Relaxed structures from a DFT study of Cd on Ga's site next to a vacancy of N in GaN (P63mc)

They can include metastable forms and reference structures, such as a clean host or a free molecule. Learned potentials proposed many of the starting structures, and made any amorphous part.

A periodic cell (CdGa77N77, charge +1, net moment 1 μB), relaxed in HSE06:
155
Lattice="11.1438 -2.7574 5.1846 -1.592 -8.2721 10.3692 6.3679 -5.5148 -10.3692" pbc="T T T"
N 7.965 -6.431 -8.406
Ga 6.37 -7.35 -7.781
N 6.376 -7.354 -5.826
N 9.558 -7.358 -5.802
N 12.742 -7.353 -5.831
N 4.785 -4.597 -5.824
Ga 6.36 -9.196 -5.2
Ga 4.791 -6.434 -5.183
Ga 7.948 -6.424 -5.226
Ga 11.166 -6.421 -5.228
N 6.351 -9.187 -3.254
N 12.751 -9.186 -3.251
N 9.552 -9.226 -3.236
N 15.924 -9.19 -3.23
N 4.78 -6.432 -3.226
N 7.953 -6.434 -3.228
N 11.155 -6.435 -3.23
N 3.183 -3.677 -3.228
N 6.37 -3.68 -3.227
Ga 9.554 -7.372 -2.882
Ga 4.764 -10.111 -2.596
Ga 7.918 -10.137 -2.61
Ga 11.185 -10.138 -2.607
Ga 14.337 -10.111 -2.589
Ga 6.354 -7.369 -2.604
Ga 12.754 -7.367 -2.603
Ga 15.926 -7.353 -2.597
Ga 4.778 -4.596 -2.59
Ga 7.961 -4.586 -2.6
N 7.824 -10.152 -0.707
N 11.281 -10.154 -0.705
N 6.361 -12.879 -0.637
N 4.734 -10.111 -0.644
N 14.368 -10.111 -0.638
N 3.177 -7.355 -0.641
N 6.359 -7.361 -0.645
N 12.747 -7.361 -0.643
N 4.776 -4.596 -0.635
N 7.965 -4.602 -0.639
N 11.136 -4.607 -0.639
N 3.187 -1.836 -0.634
Cd 9.552 -8.995 -0.069
Ga 14.329 -11.952 -0.007
Ga 4.774 -11.949 -0.006
Ga 7.953 -11.933 -0.01
Ga 11.152 -11.936 -0.008
Ga 6.33 -9.22 0
Ga 12.771 -9.219 0.003
Ga 4.742 -6.431 0.003
Ga 14.363 -6.429 0.007
Ga 3.182 -3.669 0.006
Ga 6.347 -3.652 0.004
Ga 1.596 -0.916 0.007
Ga 11.316 -6.351 0.082
Ga 7.788 -6.349 0.078
N 7.959 -11.936 1.95
N 14.322 -11.948 1.948
N 9.552 -14.699 1.958
N 4.775 -11.947 1.951
N 11.142 -11.936 1.95
N 3.177 -9.193 1.954
N 6.359 -9.192 1.952
N 12.741 -9.189 1.956
N 1.592 -6.435 1.957
N 4.778 -6.437 1.951
N 7.959 -6.427 1.968
N 11.146 -6.427 1.973
N 3.187 -3.675 1.961
N 6.371 -3.675 1.952
N 9.554 -3.675 1.96
N 9.55 -9.158 2.107
Ga 6.372 -12.856 2.582
Ga 12.728 -12.861 2.586
Ga 9.551 -12.85 2.58
Ga 4.77 -10.112 2.592
Ga 7.959 -10.1 2.604
Ga 11.141 -10.101 2.604
Ga 14.327 -10.116 2.589
Ga 3.18 -7.358 2.59
Ga 6.353 -7.372 2.607
Ga 12.752 -7.369 2.614
Ga 9.552 -7.345 2.649
Ga 1.59 -4.599 2.589
Ga 4.779 -4.599 2.587
Ga 7.962 -4.573 2.611
Ga 11.145 -4.572 2.618
Ga 3.188 -1.835 2.59
Ga 6.371 -1.829 2.583
N 14.325 -15.627 4.546
N 6.369 -12.863 4.545
N 9.549 -12.86 4.544
N 12.721 -12.869 4.543
N 1.59 -10.113 4.549
N 4.774 -10.109 4.548
N 3.184 -7.358 4.538
N 6.374 -7.356 4.548
N 1.588 -4.604 4.542
N 4.785 -4.604 4.539
N 7.963 -4.594 4.549
N 7.949 -10.114 4.565
N 11.15 -10.112 4.565
N 9.552 -7.329 4.586
N 12.736 -7.35 4.557
N 11.146 -4.594 4.557
Ga 3.186 -3.709 5.146
Ga 12.741 -14.703 5.181
Ga 14.306 -11.953 5.184
Ga 4.78 -11.942 5.184
Ga 7.959 -11.944 5.185
Ga 11.142 -11.945 5.186
Ga 3.187 -9.19 5.186
Ga 6.366 -9.194 5.194
Ga 9.549 -9.189 5.176
Ga 12.73 -9.192 5.192
Ga 1.591 -6.445 5.174
Ga 4.777 -6.446 5.178
Ga 7.954 -6.427 5.204
Ga 11.147 -6.427 5.205
Ga 6.373 -3.674 5.175
Ga 9.553 -3.673 5.191
N 12.737 -14.706 7.139
N 7.96 -11.957 7.145
N 11.139 -11.956 7.144
N 3.182 -9.195 7.139
N 6.366 -9.196 7.145
N 9.549 -9.193 7.136
N 1.589 -6.452 7.117
N 4.776 -6.451 7.12
N 7.954 -6.432 7.149
N 11.146 -6.432 7.151
Ga 9.551 -12.86 7.77
Ga 12.735 -12.868 7.777
Ga 1.594 -10.108 7.783
Ga 4.774 -10.106 7.777
Ga 7.96 -10.108 7.775
Ga 11.139 -10.11 7.767
Ga 0 -7.352 7.782
Ga 3.183 -7.352 7.775
Ga 6.365 -7.357 7.784
Ga 9.548 -7.356 7.773
N 4.775 -10.106 9.732
N 7.962 -10.124 9.731
N 11.138 -10.115 9.722
N 6.376 -7.367 9.733
N 9.551 -7.361 9.725
N 3.184 -7.341 9.728
Ga 7.961 -11.942 10.386
Ga 11.163 -11.93 10.374
Ga 3.182 -9.175 10.369
Ga 6.373 -9.191 10.369
Ga 9.55 -9.192 10.368
N 11.142 -11.953 12.322
N 6.37 -9.189 12.322
N 9.553 -9.193 12.321
Ga 7.96 -10.1 12.964

A periodic cell (CdGa77N77, charge +2), relaxed in HSE06:
155
Lattice="11.1438 -2.7574 5.1846 -1.592 -8.2721 10.3692 6.3679 -5.5148 -10.3692" pbc="T T T"
N 7.959 -6.432 -8.415
Ga 6.403 -7.37 -7.733
N 12.77 -7.163 -5.907
N 6.38 -7.352 -5.802
N 9.565 -7.358 -5.822
N 4.773 -4.6 -5.804
Ga 6.364 -9.194 -5.17
Ga 4.786 -6.437 -5.162
Ga 7.978 -6.434 -5.172
Ga 11.147 -6.401 -5.194
N 6.372 -9.193 -3.225
N 9.563 -9.201 -3.236
N 15.934 -9.189 -3.206
N 4.781 -6.432 -3.22
N 7.971 -6.433 -3.213
N 11.159 -6.44 -3.236
N 3.179 -3.676 -3.222
N 6.372 -3.677 -3.214
N 12.763 -9.208 -3.041
Ga 4.779 -10.102 -2.594
Ga 7.966 -10.111 -2.593
Ga 11.139 -10.123 -2.555
Ga 6.37 -7.357 -2.601
Ga 9.571 -7.364 -2.606
Ga 12.745 -7.345 -2.555
Ga 15.912 -7.316 -2.552
Ga 4.768 -4.597 -2.599
Ga 7.962 -4.596 -2.585
Ga 14.34 -10.116 -2.539
N 3.19 -1.839 -0.652
N 6.366 -12.865 -0.636
N 4.78 -10.089 -0.64
N 7.961 -10.107 -0.637
N 11.137 -10.121 -0.607
N 14.354 -10.123 -0.607
N 6.365 -7.357 -0.647
N 9.566 -7.364 -0.643
N 3.185 -7.336 -0.645
N 12.735 -7.346 -0.607
N 4.759 -4.593 -0.645
N 7.956 -4.59 -0.582
N 11.153 -4.601 -0.645
Ga 7.965 -6.481 -0.065
Ga 6.317 -3.642 -0.059
Ga 11.136 -11.952 0.017
Ga 14.329 -11.953 0.022
Ga 4.815 -11.891 0.006
Ga 7.967 -11.94 0.003
Ga 3.191 -9.162 0.003
Ga 6.376 -9.189 -0.001
Ga 9.554 -9.201 0.008
Ga 12.74 -9.196 -0.006
Ga 4.774 -6.435 -0.018
Ga 11.146 -6.435 0.003
Ga 14.322 -6.435 0.016
Ga 3.167 -3.674 -0.011
Ga 1.653 -0.907 0.007
N 9.537 -14.691 1.933
N 4.773 -6.451 1.927
N 7.954 -6.449 1.948
N 3.164 -3.667 1.931
N 6.329 -3.65 1.948
N 9.564 -3.66 1.948
N 4.774 -11.953 1.954
N 11.142 -11.952 1.964
N 7.954 -11.943 1.955
N 14.332 -11.946 1.963
N 3.184 -9.193 1.954
N 6.367 -9.192 1.956
N 9.546 -9.186 1.965
N 12.736 -9.19 1.952
N 1.591 -6.433 1.951
N 11.134 -6.427 1.964
Ga 7.942 -4.582 2.088
Ga 6.372 -12.864 2.602
Ga 9.545 -12.859 2.597
Ga 12.74 -12.856 2.598
Ga 4.77 -10.108 2.59
Ga 7.957 -10.112 2.594
Ga 11.15 -10.111 2.583
Ga 14.327 -10.106 2.59
Ga 3.177 -7.359 2.591
Ga 6.344 -7.36 2.57
Ga 9.56 -7.357 2.579
Ga 12.734 -7.358 2.587
Ga 1.595 -4.602 2.597
Ga 4.726 -4.622 2.56
Ga 11.154 -4.598 2.578
Ga 3.193 -1.839 2.594
Ga 6.369 -1.777 2.563
N 14.329 -15.601 4.539
N 9.541 -12.835 4.549
N 12.761 -12.828 4.547
N 1.583 -10.123 4.547
N 4.759 -10.129 4.544
N 11.157 -10.106 4.538
N 3.158 -7.392 4.542
N 6.344 -7.361 4.535
N 9.553 -7.344 4.542
N 12.717 -7.345 4.542
N 4.628 -4.714 4.46
N 1.562 -4.602 4.544
N 11.143 -4.597 4.543
N 6.368 -12.869 4.554
N 7.954 -10.1 4.554
Ga 12.738 -14.646 5.198
Ga 4.776 -11.964 5.198
Ga 7.953 -11.947 5.194
Ga 11.152 -11.946 5.179
Ga 3.164 -9.209 5.185
Ga 6.333 -9.247 5.186
Ga 9.578 -9.244 5.185
Ga 12.742 -9.185 5.184
Ga 4.72 -6.461 5.193
Ga 1.585 -6.44 5.181
Ga 11.151 -6.437 5.211
Ga 3.155 -3.694 5.176
Cd 6.286 -3.629 5.206
Ga 7.943 -6.824 5.327
Ga 9.886 -3.466 5.332
N 12.739 -14.703 7.146
N 11.146 -11.946 7.133
N 3.179 -9.192 7.136
N 6.367 -9.183 7.133
N 9.555 -9.186 7.132
N 1.589 -6.434 7.136
N 4.769 -6.438 7.14
N 11.139 -6.43 7.148
N 7.958 -11.947 7.154
N 7.963 -6.444 7.157
Ga 9.562 -12.874 7.764
Ga 12.735 -12.86 7.78
Ga 1.591 -10.11 7.767
Ga 4.768 -10.104 7.767
Ga 7.962 -10.104 7.767
Ga 11.15 -10.115 7.778
Ga 3.172 -7.354 7.776
Ga 6.329 -7.357 7.808
Ga 9.582 -7.368 7.815
Ga 0.004 -7.349 7.774
N 4.776 -10.089 9.72
N 7.966 -10.093 9.719
N 11.137 -10.115 9.729
N 9.548 -7.353 9.744
N 3.18 -7.346 9.727
N 6.367 -7.344 9.738
Ga 8.003 -11.92 10.305
Ga 11.15 -11.949 10.365
Ga 3.18 -9.175 10.359
Ga 6.375 -9.18 10.358
Ga 9.561 -9.189 10.374
N 11.138 -11.946 12.324
N 6.385 -9.177 12.3
N 9.554 -9.189 12.328
Ga 7.958 -10.083 12.944

A periodic cell (CdGa77N77, charge +1, net moment 1 μB), relaxed in HSE06:
155
Lattice="11.1438 -2.7574 5.1846 -1.592 -8.2721 10.3692 6.3679 -5.5148 -10.3692" pbc="T T T"
N 7.958 -6.432 -8.415
Ga 6.39 -7.362 -7.751
N 12.767 -7.211 -5.889
N 6.377 -7.351 -5.811
N 9.563 -7.357 -5.824
N 4.775 -4.598 -5.813
Ga 6.37 -9.193 -5.176
Ga 4.787 -6.434 -5.165
Ga 7.977 -6.437 -5.179
Ga 11.16 -6.433 -5.192
N 6.37 -9.192 -3.226
N 9.56 -9.197 -3.233
N 15.927 -9.192 -3.212
N 4.782 -6.431 -3.219
N 7.968 -6.434 -3.222
N 11.154 -6.439 -3.233
N 3.18 -3.676 -3.226
N 6.369 -3.676 -3.224
N 12.763 -9.208 -3.077
Ga 4.779 -10.105 -2.591
Ga 7.967 -10.11 -2.595
Ga 11.15 -10.113 -2.579
Ga 6.372 -7.355 -2.597
Ga 9.566 -7.361 -2.602
Ga 12.742 -7.359 -2.579
Ga 15.913 -7.33 -2.571
Ga 4.772 -4.594 -2.596
Ga 7.961 -4.596 -2.594
Ga 14.334 -10.112 -2.536
N 6.366 -12.865 -0.637
N 4.778 -10.101 -0.637
N 7.96 -10.108 -0.638
N 11.136 -10.117 -0.618
N 14.35 -10.12 -0.599
N 6.367 -7.355 -0.642
N 9.558 -7.357 -0.639
N 3.184 -7.338 -0.644
N 12.734 -7.346 -0.618
N 4.766 -4.59 -0.642
N 7.956 -4.591 -0.616
N 11.145 -4.597 -0.641
N 3.178 -1.836 -0.648
Ga 14.33 -11.954 0.019
Ga 4.797 -11.92 0.007
Ga 7.964 -11.943 0.001
Ga 11.137 -11.949 0.009
Ga 3.19 -9.17 0.002
Ga 6.373 -9.191 -0.001
Ga 9.553 -9.197 0.003
Ga 12.736 -9.194 -0.008
Ga 7.962 -6.455 -0.043
Ga 4.774 -6.433 -0.014
Ga 11.146 -6.435 -0.001
Ga 14.322 -6.436 0.007
Ga 3.171 -3.672 -0.009
Ga 6.34 -3.656 -0.039
Ga 1.619 -0.908 0.007
N 9.538 -14.695 1.934
N 4.772 -6.447 1.931
N 3.167 -3.668 1.934
N 6.339 -3.657 1.95
N 4.775 -11.95 1.956
N 7.955 -11.944 1.955
N 11.14 -11.95 1.961
N 14.331 -11.948 1.964
N 3.184 -9.192 1.954
N 6.367 -9.19 1.956
N 9.546 -9.185 1.962
N 12.734 -9.19 1.952
N 1.59 -6.431 1.952
N 7.954 -6.44 1.955
N 11.135 -6.428 1.96
N 9.556 -3.665 1.954
Ga 7.943 -4.584 2.3
Ga 6.37 -12.865 2.599
Ga 9.547 -12.864 2.598
Ga 12.737 -12.858 2.597
Ga 4.771 -10.108 2.591
Ga 7.957 -10.111 2.594
Ga 11.146 -10.11 2.587
Ga 14.326 -10.106 2.589
Ga 3.178 -7.357 2.592
Ga 6.346 -7.357 2.579
Ga 9.558 -7.355 2.585
Ga 12.734 -7.356 2.587
Ga 1.595 -4.597 2.599
Ga 4.733 -4.616 2.577
Ga 11.15 -4.598 2.584
Ga 3.19 -1.839 2.594
Ga 6.366 -1.787 2.578
N 14.326 -15.611 4.542
N 9.544 -12.851 4.55
N 12.754 -12.831 4.546
N 1.584 -10.12 4.547
N 4.769 -10.118 4.546
N 11.146 -10.102 4.543
N 3.162 -7.385 4.542
N 6.354 -7.353 4.539
N 9.547 -7.339 4.545
N 12.721 -7.346 4.541
N 4.67 -4.688 4.479
N 1.577 -4.596 4.547
N 11.133 -4.595 4.545
N 6.368 -12.869 4.551
N 7.956 -10.104 4.551
Cd 6.538 -3.774 5.117
Ga 12.73 -14.66 5.189
Ga 4.777 -11.956 5.19
Ga 7.958 -11.95 5.189
Ga 11.145 -11.946 5.18
Ga 3.17 -9.205 5.184
Ga 6.352 -9.219 5.188
Ga 9.56 -9.216 5.187
Ga 12.737 -9.186 5.184
Ga 1.588 -6.435 5.18
Ga 4.731 -6.448 5.185
Ga 11.148 -6.435 5.201
Ga 3.191 -3.689 5.178
Ga 7.945 -6.622 5.263
Ga 9.711 -3.568 5.267
N 12.739 -14.702 7.141
N 7.959 -11.947 7.147
N 11.144 -11.946 7.136
N 3.179 -9.193 7.137
N 6.367 -9.186 7.137
N 9.553 -9.187 7.136
N 1.589 -6.434 7.136
N 4.77 -6.438 7.137
N 11.141 -6.431 7.144
N 7.964 -6.437 7.155
Ga 9.558 -12.874 7.767
Ga 12.734 -12.864 7.777
Ga 1.589 -10.11 7.77
Ga 4.77 -10.106 7.769
Ga 7.961 -10.107 7.771
Ga 11.147 -10.113 7.777
Ga 3.177 -7.352 7.774
Ga 6.343 -7.353 7.792
Ga 9.57 -7.362 7.8
Ga 0.002 -7.349 7.775
N 4.773 -10.097 9.723
N 7.962 -10.101 9.725
N 11.139 -10.113 9.73
N 9.55 -7.353 9.739
N 3.18 -7.349 9.727
N 6.368 -7.345 9.733
Ga 7.978 -11.934 10.326
Ga 11.146 -11.948 10.365
Ga 3.176 -9.181 10.36
Ga 6.37 -9.182 10.359
Ga 9.557 -9.19 10.372
N 11.136 -11.947 12.323
N 6.38 -9.178 12.302
N 9.552 -9.19 12.326
Ga 7.955 -10.087 12.951

A periodic cell (CdGa77N77), relaxed in HSE06:
155
Lattice="11.1438 -2.7574 5.1846 -1.592 -8.2721 10.3692 6.3679 -5.5148 -10.3692" pbc="T T T"
N 7.964 -6.432 -8.412
Ga 6.372 -7.349 -7.776
N 6.38 -7.352 -5.822
N 9.556 -7.358 -5.819
N 12.736 -7.351 -5.826
N 4.777 -4.595 -5.822
Ga 6.364 -9.195 -5.195
Ga 4.79 -6.434 -5.182
Ga 7.964 -6.434 -5.198
Ga 11.148 -6.432 -5.2
N 6.355 -9.189 -3.25
N 9.552 -9.207 -3.229
N 12.749 -9.188 -3.249
N 15.925 -9.191 -3.231
N 4.782 -6.433 -3.227
N 7.964 -6.439 -3.221
N 11.143 -6.44 -3.222
N 3.183 -3.678 -3.229
N 6.37 -3.681 -3.228
Ga 9.554 -7.366 -2.672
Ga 4.769 -10.11 -2.595
Ga 7.932 -10.13 -2.598
Ga 11.172 -10.13 -2.596
Ga 14.333 -10.109 -2.589
Ga 6.363 -7.366 -2.596
Ga 12.744 -7.364 -2.596
Ga 15.923 -7.353 -2.595
Ga 4.776 -4.597 -2.592
Ga 7.961 -4.593 -2.594
N 7.853 -10.141 -0.693
N 11.253 -10.143 -0.692
N 6.366 -12.875 -0.637
N 4.741 -10.111 -0.643
N 14.364 -10.11 -0.638
N 3.186 -7.352 -0.638
N 6.375 -7.356 -0.64
N 12.732 -7.356 -0.639
N 4.778 -4.597 -0.637
N 7.968 -4.611 -0.638
N 11.135 -4.615 -0.638
N 3.187 -1.838 -0.637
Cd 9.553 -8.827 -0.126
Ga 14.326 -11.951 -0.006
Ga 4.777 -11.949 -0.006
Ga 7.963 -11.919 -0.009
Ga 11.142 -11.921 -0.008
Ga 6.346 -9.214 -0.007
Ga 12.757 -9.214 -0.004
Ga 4.771 -6.434 0
Ga 7.934 -6.426 0.018
Ga 11.171 -6.427 0.02
Ga 14.334 -6.433 0.003
Ga 3.184 -3.674 -0.001
Ga 6.363 -3.675 0.002
Ga 9.553 -3.676 0.007
Ga 1.596 -0.915 0.001
N 14.323 -11.948 1.949
N 9.552 -14.702 1.954
N 4.775 -11.949 1.953
N 7.959 -11.94 1.952
N 11.141 -11.941 1.952
N 3.178 -9.194 1.953
N 6.36 -9.192 1.951
N 12.742 -9.191 1.954
N 1.592 -6.435 1.956
N 4.779 -6.435 1.952
N 7.967 -6.431 1.956
N 11.138 -6.431 1.958
N 3.186 -3.677 1.955
N 6.37 -3.676 1.953
N 9.553 -3.675 1.956
N 9.551 -9.159 2.077
Ga 6.374 -12.86 2.586
Ga 9.55 -12.856 2.584
Ga 12.728 -12.861 2.586
Ga 4.775 -10.11 2.59
Ga 7.97 -10.096 2.588
Ga 11.132 -10.097 2.589
Ga 14.327 -10.112 2.59
Ga 3.184 -7.356 2.587
Ga 6.367 -7.363 2.59
Ga 9.552 -7.35 2.646
Ga 12.738 -7.361 2.595
Ga 1.594 -4.598 2.593
Ga 4.778 -4.597 2.589
Ga 7.962 -4.588 2.596
Ga 11.145 -4.588 2.6
Ga 3.187 -1.836 2.588
Ga 6.368 -1.833 2.587
N 14.326 -15.627 4.546
N 6.367 -12.87 4.548
N 9.548 -12.868 4.548
N 12.724 -12.869 4.544
N 1.59 -10.114 4.547
N 4.774 -10.111 4.547
N 3.184 -7.358 4.538
N 6.373 -7.354 4.542
N 12.735 -7.35 4.548
N 1.592 -4.602 4.545
N 4.779 -4.599 4.542
N 7.962 -4.595 4.544
N 11.147 -4.596 4.55
N 7.951 -10.114 4.558
N 11.151 -10.113 4.559
N 9.552 -7.333 4.589
Ga 12.737 -14.705 5.181
Ga 14.312 -11.95 5.183
Ga 4.777 -11.947 5.183
Ga 7.958 -11.945 5.183
Ga 11.14 -11.947 5.183
Ga 3.184 -9.192 5.185
Ga 6.368 -9.193 5.187
Ga 9.551 -9.192 5.173
Ga 12.735 -9.192 5.185
Ga 1.591 -6.444 5.176
Ga 4.777 -6.442 5.176
Ga 7.954 -6.428 5.199
Ga 11.149 -6.428 5.201
Ga 3.185 -3.689 5.173
Ga 6.372 -3.675 5.176
Ga 9.554 -3.676 5.185
N 12.734 -14.707 7.139
N 7.959 -11.954 7.143
N 11.139 -11.956 7.142
N 3.183 -9.195 7.138
N 6.366 -9.194 7.142
N 9.55 -9.194 7.136
N 1.591 -6.449 7.12
N 4.776 -6.448 7.12
N 7.954 -6.433 7.148
N 11.148 -6.432 7.151
Ga 9.549 -12.866 7.775
Ga 12.734 -12.87 7.777
Ga 1.593 -10.11 7.779
Ga 4.775 -10.11 7.777
Ga 7.96 -10.109 7.774
Ga 11.141 -10.112 7.77
Ga 0.002 -7.353 7.781
Ga 3.184 -7.352 7.775
Ga 6.363 -7.355 7.785
Ga 9.549 -7.356 7.773
N 4.777 -10.115 9.732
N 7.961 -10.121 9.73
N 11.138 -10.121 9.725
N 6.371 -7.365 9.735
N 9.552 -7.36 9.726
N 3.185 -7.346 9.727
Ga 11.148 -11.951 10.372
Ga 3.185 -9.179 10.366
Ga 6.37 -9.192 10.369
Ga 9.551 -9.194 10.367
N 11.142 -11.952 12.322
N 6.368 -9.191 12.323
N 9.552 -9.193 12.321
Ga 7.96 -10.105 12.963
